Relaxed surfaces of CdMg2O3 (P-3m1)

Miller indices refer to the conventional cell with roughly a = 3.1 Å, c = 7.6 Å. A slab's termination, or an adsorbate's site, needn't be the most stable one. Unless it was free, the lattice is the bulk crystal's, which may come from another functional.

A (10-12) slab (5 Cd, 10 Mg and 15 O atoms), relaxed in r2SCAN:
30
Lattice="3.0796 0 0 0 9.3697 0 0 0 23.3945" pbc="T T F"
O 1.54 4.625 7.171
Cd 0 6.387 7.177
O 1.54 1.639 7.38
Mg 0 3.128 7.37
O 1.54 8.084 7.359
Mg 0 0.159 7.452
O 0 3.083 9.419
O 0 0.119 9.525
Mg 1.54 1.624 9.506
Cd 1.54 4.857 9.471
Mg 1.54 7.99 9.535
O 0 6.57 9.587
O 1.54 1.547 11.599
Mg 0 0.094 11.67
Cd 0 3.296 11.697
Mg 0 6.498 11.724
O 1.54 7.981 11.697
O 1.54 5.046 11.795
O 0 0.023 13.808
Cd 1.54 1.735 13.924
Mg 1.54 4.969 13.889
O 0 6.473 13.869
Mg 1.54 7.972 13.86
O 0 3.51 13.976
Mg 0 6.434 15.942
Mg 0 3.464 16.025
O 1.54 4.953 16.014
O 1.54 7.878 16.036
Cd 0 0.206 16.217
O 1.54 1.968 16.223
